Relaxed structures: amorphous Co71Nb14Ta9Cr6

A learned potential made each cell by melting and quenching, and DFT then relaxed it at 0 K.

A cell of the glass, with its volume free (71 Co, 6 Cr, 14 Nb and 9 Ta atoms), relaxed in r2SCAN:
100
Lattice="10.7783 0 0 0 10.7783 0 0 0 10.7783" pbc="T T T"
Co 0.759 1.158 0.041
Co 8.913 0.919 0.142
Co 4.432 6.835 0.176
Co 0.94 5.276 0.251
Nb 6.327 0.553 0.489
Co 10.59 9.549 0.516
Co 9.886 7.219 0.799
Co 4.107 9.46 0.833
Co 10.665 3.152 1.045
Ta 2.082 7.88 0.954
Nb 7.744 3.202 1.08
Co 6.24 8.653 1.073
Nb 2.91 3.133 1.331
Nb 7.371 6.453 1.421
Co 1.86 10.529 1.529
Co 5.224 4.629 1.608
Co 2.863 5.644 1.647
Co 10.186 0.503 1.958
Co 3.819 0.815 2.197
Co 5.648 2.167 2.324
Co 9.442 4.986 2.35
Co 8.42 9.375 2.294
Co 0.635 6.546 2.437
Co 7.845 0.859 2.519
Cr 4.667 7.296 2.571
Co 1.174 1.76 2.661
Co 5.642 10.106 2.786
Co 9.223 7.176 3.035
Ta 0.336 8.964 3.05
Co 9.552 2.563 3.088
Co 3.144 9.197 3.066
Co 7.517 3.927 3.35
Nb 0.87 4.294 3.263
Co 3.711 4.893 3.597
Co 6.009 5.599 3.648
Co 6.886 7.925 3.551
Co 2.957 2.707 4.049
Co 5.267 3.329 4.144
Ta 2.45 6.977 4.108
Nb 2.235 0.273 4.394
Nb 9.915 0.416 4.43
Co 4.766 0.828 4.538
Co 7.248 10.127 4.467
Nb 7.246 1.755 4.77
Co 10.749 6.762 4.817
Co 9.086 8.654 4.773
Ta 8.129 5.996 4.965
Nb 4.649 9.016 5.011
Co 0.653 2.488 5.095
Cr 9.129 3.49 5.241
Co 1.963 4.804 5.424
Co 1.598 8.938 5.433
Ta 4.954 6.15 5.826
Co 6.597 4.14 5.867
Co 7.163 8.24 5.946
Co 3.973 3.886 5.985
Co 2.671 1.922 6.323
Cr 10.561 4.801 6.274
Co 0.78 0.323 6.516
Co 5.177 2.047 6.466
Co 8.639 10.545 6.529
Co 10.352 8.935 6.654
Co 6.288 10.604 6.716
Co 9.743 1.825 6.942
Co 1.004 6.897 6.929
Co 3.183 7.638 6.903
Co 9.307 6.892 7.091
Co 7.473 2.174 7.214
Nb 3.68 10.577 7.282
Co 0.974 3.061 7.433
Cr 5.392 8.398 7.443
Co 6.881 6.385 7.488
Ta 2.621 4.979 7.821
Co 1.645 9.164 7.822
Nb 8.375 4.509 7.85
Co 5.519 3.984 7.985
Co 7.993 8.775 8.053
Co 3.55 2.665 8.428
Co 4.579 6.364 8.53
Co 1.656 1.074 8.572
Cr 5.649 1.455 8.663
Co 0.059 5.221 8.708
Co 7.84 0.411 8.774
Ta 10.275 10.548 8.829
Nb 10.661 7.755 9.22
Co 5.782 9.933 9.246
Co 2.272 6.907 9.348
Co 3.817 8.628 9.319
Ta 9.968 2.66 9.383
Co 8.464 6.6 9.43
Co 7.404 2.748 9.56
Cr 6.299 7.634 9.653
Co 1.67 3.253 9.808
Nb 6.337 5.07 10.028
Co 1.799 9.704 9.982
Co 3.645 4.746 10.157
Nb 3.526 0.733 10.26
Ta 8.276 9.098 10.512
Co 5.069 2.831 10.597
Co 9.264 4.889 10.688

A cell of the glass, with its volume free (71 Co, 6 Cr, 14 Nb and 9 Ta atoms), relaxed in r2SCAN:
100
Lattice="10.7714 0 0 0 10.7714 0 0 0 10.7714" pbc="T T T"
Co 8.053 8.743 0.124
Co 10.441 8.511 0.172
Nb 0.386 5.681 0.415
Cr 4.292 7.389 0.406
Co 1.882 7.828 0.395
Nb 8.213 2.082 0.718
Nb 4.255 2.948 0.691
Cr 8.707 4.712 0.775
Co 2.829 5.467 1.002
Co 6.425 4.018 1.071
Co 5.033 0.616 1.207
Co 0.125 1.129 1.24
Cr 8.941 7.144 1.437
Co 3.69 9.479 1.374
Co 2.539 0.807 1.52
Co 1.777 3.145 1.507
Co 7.143 10.651 1.506
Co 1.203 9.575 1.928
Co 5.022 5.792 1.963
Ta 6.564 8.311 2.121
Nb 9.466 9.877 2.101
Cr 10.373 3.247 2.281
Co 0.234 7.385 2.36
Co 7.357 5.835 2.468
Co 2.595 7.406 2.52
Co 6.429 1.856 2.669
Co 8.078 3.618 2.898
Co 3.566 3.951 2.875
Co 9.694 5.448 2.937
Co 9.017 1.412 3.188
Nb 1.442 5.149 3.279
Co 5.292 10.26 3.252
Nb 3.965 1.638 3.49
Co 5.851 4.153 3.545
Co 4.473 8.045 3.507
Ta 0.915 0.953 3.603
Co 2.78 9.854 3.625
Co 7.574 10.565 3.941
Co 4.083 5.816 4.121
Ta 8.756 7.758 4.142
Co 0.587 8.75 4.132
Co 6.252 6.565 4.268
Co 1.903 3.056 4.595
Co 8.119 5.196 4.809
Co 9.894 10.386 4.815
Nb 9.971 3.474 4.873
Co 0 6.403 4.87
Co 2.499 7.489 4.921
Co 6.285 8.789 4.875
Nb 7.012 2.497 5.035
Co 4.238 3.523 5.283
Co 5.716 0.355 5.493
Cr 4.043 9.399 5.592
Co 3.121 1.048 5.67
Co 2.614 5.246 5.705
Co 9.056 1.397 6.04
Co 0.73 1.428 6.079
Co 6.119 4.863 6.078
Co 4.864 7.015 6.106
Co 8.026 9.746 6.097
Nb 1.504 9.739 6.211
Co 7.445 7.331 6.289
Co 0.72 4.396 6.445
Co 10.003 8.305 6.371
Co 1.2 6.808 6.874
Co 2.558 2.912 7.028
Co 8.108 3.604 7.009
Ta 9.398 5.92 7.008
Co 5.345 2.523 7.08
Co 5.887 8.99 7.301
Co 3.168 7.887 7.363
Co 10.101 10.512 7.398
Nb 7.186 0.703 7.675
Ta 4.027 5.018 7.728
Nb 4.235 0.241 7.764
Nb 0.017 2.64 8.041
Co 6.883 5.933 8.1
Co 1.685 0.466 8.278
Ta 8.311 8.645 8.394
Co 0.518 5.28 8.666
Ta 0.55 8.168 8.748
Co 5.047 7.27 8.766
Co 8.61 2.151 8.977
Co 3.812 2.632 8.973
Ta 6.493 3.664 9.16
Co 8.976 4.537 9.196
Co 2.618 6.482 9.378
Co 3.174 8.956 9.359
Co 9.229 6.75 9.724
Nb 10.144 0.154 9.802
Co 5.876 1.407 9.754
Co 2.203 4.114 9.858
Co 7.809 0.059 9.993
Co 4.603 5.097 10.117
Nb 5.733 9.463 10.066
Co 3.637 0.437 10.171
Co 1.773 1.83 10.188
Cr 10.58 3.133 10.536
Co 1.584 10.164 10.54
Ta 6.808 6.443 10.571

A cell of the glass, with its volume free (71 Co, 6 Cr, 14 Nb and 9 Ta atoms), relaxed in r2SCAN:
100
Lattice="10.7898 0 0 0 10.7898 0 0 0 10.7898" pbc="T T T"
Co 8.725 2.584 0.041
Co 9.317 8.759 0.13
Co 8.235 6.262 0.186
Nb 1.138 9.043 0.496
Co 9.624 0.326 0.635
Ta 3.765 5.698 0.625
Co 5.593 3.211 0.824
Co 7.3 9.777 0.827
Nb 0.471 2.453 0.941
Co 3.187 3.18 0.86
Co 10.45 6.784 0.961
Cr 5.897 7.759 0.992
Co 6.126 5.424 1.119
Co 6.944 1.272 1.167
Co 1.377 4.795 1.206
Co 3.331 8.111 1.172
Co 2.507 0.822 1.334
Ta 4.734 10.244 1.436
Co 7.655 3.809 1.704
Co 9.704 4.681 1.663
Co 8.422 7.904 2.019
Co 4.493 1.834 2.414
Co 0.445 0.493 2.532
Co 9.175 2.229 2.477
Nb 1.666 6.898 2.512
Co 10.432 8.818 2.645
Co 4.836 4.247 2.776
Ta 8.518 10.656 2.941
Co 2.256 2.774 2.962
Co 1.986 9.434 3.016
Nb 7.293 6.034 3.077
Co 4.705 6.63 3.075
Co 6.554 8.799 3.129
Co 0.381 4.235 3.362
Co 4.239 8.914 3.403
Co 2.817 4.954 3.511
Co 9.935 6.356 3.54
Co 5.859 0.304 3.604
Nb 6.642 2.726 3.661
Nb 2.901 0.608 4.049
Co 8.834 4.073 4.019
Nb 10.783 2.096 4.498
Ta 8.766 8.261 4.659
Co 4.097 3.044 4.805
Co 3.005 7.628 4.796
Cr 0.68 8.126 4.783
Cr 10.655 10.397 4.797
Co 8.256 1.323 4.926
Co 5.955 4.868 4.988
Cr 1.094 5.842 5.046
Nb 5.975 7.657 5.272
Co 4.599 9.905 5.434
Co 7.1 10.1 5.369
Co 1.871 3.601 5.465
Co 8.014 5.864 5.598
Co 5.393 1.27 5.706
Ta 3.756 5.584 5.877
Co 2.216 9.629 5.944
Co 7.82 3.433 6.067
Co 10.062 4.273 6.185
Co 10.069 6.659 6.358
Co 2.863 1.533 6.476
Co 9.588 1.882 6.81
Co 10.607 8.893 6.869
Co 8.847 10.434 6.888
Co 3.994 8.124 7.013
Co 8.178 8.093 7.106
Co 7.104 1.44 7.203
Cr 1.785 7.338 7.178
Nb 0.781 0.398 7.367
Co 0.806 2.954 7.54
Co 3.231 3.643 7.488
Ta 5.902 4.191 7.525
Co 5.913 6.75 7.531
Co 6.18 9.444 7.489
Cr 1.21 5.301 7.614
Nb 3.872 10.484 7.9
Co 4.857 1.916 7.969
Nb 8.314 5.62 8.122
Co 8.479 3.06 8.433
Co 3.668 5.787 8.506
Co 1.764 9.17 8.638
Nb 10.313 7.359 8.994
Co 10.134 9.858 9.093
Ta 8.11 0.343 9.328
Nb 2.483 1.9 9.34
Co 10.308 1.856 9.275
Ta 7.266 8.15 9.465
Co 6.504 2.166 9.569
Co 4.517 3.751 9.625
Ta 4.114 8.059 9.558
Co 2.135 4.292 9.704
Co 5.847 6.068 9.715
Nb 10.402 4.593 9.925
Co 5.768 10.288 9.854
Co 7.24 4.271 10.08
Co 1.758 6.704 10.084
Co 0.963 0.315 10.181
Co 3.197 10.24 10.282
Co 4.551 1.416 10.613

A cell of the glass, with its volume free (71 Co, 6 Cr, 14 Nb and 9 Ta atoms), relaxed in r2SCAN:
100
Lattice="10.7797 0 0 0 10.7797 0 0 0 10.7797" pbc="T T T"
Cr 6.733 1.606 0.038
Ta 1.385 0.18 0.208
Ta 9.192 0.226 0.158
Nb 4.395 0.113 0.297
Co 10.706 2.38 0.664
Nb 7.867 5.806 0.695
Co 8.496 8.487 0.67
Co 2.656 2.425 0.821
Nb 5.83 8.15 1.137
Co 3.011 8.916 1.139
Ta 1.413 4.846 1.236
Co 3.498 6.565 1.191
Co 0.021 9.053 1.385
Ta 4.542 4.277 1.511
Co 10.156 6.683 1.521
Co 6.852 10.439 1.614
Co 9.564 4.108 1.748
Co 7.115 3.593 1.832
Co 8.226 1.608 2.129
Co 5.465 1.802 2.226
Co 0.171 0.709 2.432
Co 2.847 0.739 2.434
Co 1.55 7.154 2.436
Co 5.94 6.097 2.54
Co 4.658 10.115 2.679
Co 1.097 3.016 2.785
Ta 9.05 9.987 2.953
Co 3.34 2.947 3.139
Cr 8.251 7.158 3.074
Nb 1.59 9.549 3.219
Ta 4.093 7.688 3.489
Co 6.54 8.688 3.489
Co 10.619 5.332 3.628
Cr 7.942 4.881 3.732
Nb 9.778 2.518 3.821
Co 10.361 7.955 3.845
Co 6.632 0.189 3.872
Co 5.396 4.027 4.003
Nb 2.621 5.228 4.022
Co 4.678 1.485 4.392
Co 7.069 2.501 4.374
Nb 1.842 1.218 4.736
Co 6.496 6.707 4.942
Co 4.186 10.057 4.919
Co 1.462 7.314 4.959
Co 8.583 0.695 5.098
Co 10.677 10.162 5.131
Co 1.013 3.614 5.254
Co 9.092 6.481 5.383
Co 3.367 3.214 5.523
Nb 8.206 8.924 5.5
Co 9.449 4.076 5.688
Co 4.692 5.344 5.745
Co 2.18 9.354 5.716
Co 5.706 8.692 5.818
Co 3.659 7.418 5.862
Co 10.506 1.679 6.197
Co 0.445 5.682 6.185
Co 5.487 2.967 6.312
Nb 6.436 0.617 6.398
Nb 7.178 4.793 6.464
Cr 3.711 0.938 6.69
Co 1.748 2.259 7.179
Co 8.513 2.441 7.163
Nb 10.409 7.936 7.16
Co 9.315 10.654 7.182
Nb 2.673 5.011 7.271
Co 7.806 7.319 7.397
Co 4.016 9.529 7.488
Nb 1.249 10.515 7.581
Co 10.695 3.624 7.653
Cr 2.095 7.766 7.669
Ta 5.265 7.033 7.759
Cr 9.344 5.469 7.871
Co 6.498 9.422 7.914
Co 3.816 2.877 8.034
Co 5.106 4.7 8.345
Co 6.424 2.685 8.408
Co 5.266 0.61 8.746
Co 7.828 0.738 8.749
Co 0.933 5.797 8.751
Co 8.622 9.169 8.793
Co 10.433 1.349 8.877
Co 7.29 5.44 8.966
Co 2.848 1.021 9.138
Co 3.3 6.887 9.52
Co 2.581 9.351 9.468
Co 10.714 9.454 9.532
Ta 1.415 3.114 9.55
Co 9.443 7.105 9.643
Co 7.017 7.657 9.654
Co 4.788 8.727 9.656
Nb 8.749 3.128 9.863
Co 3.33 4.66 10.022
Co 4.509 2.548 10.203
Co 6.801 9.962 10.2
Co 6.246 3.954 10.439
Co 10.307 4.953 10.37
Co 5.379 6.135 10.463
Ta 1.098 7.535 10.507
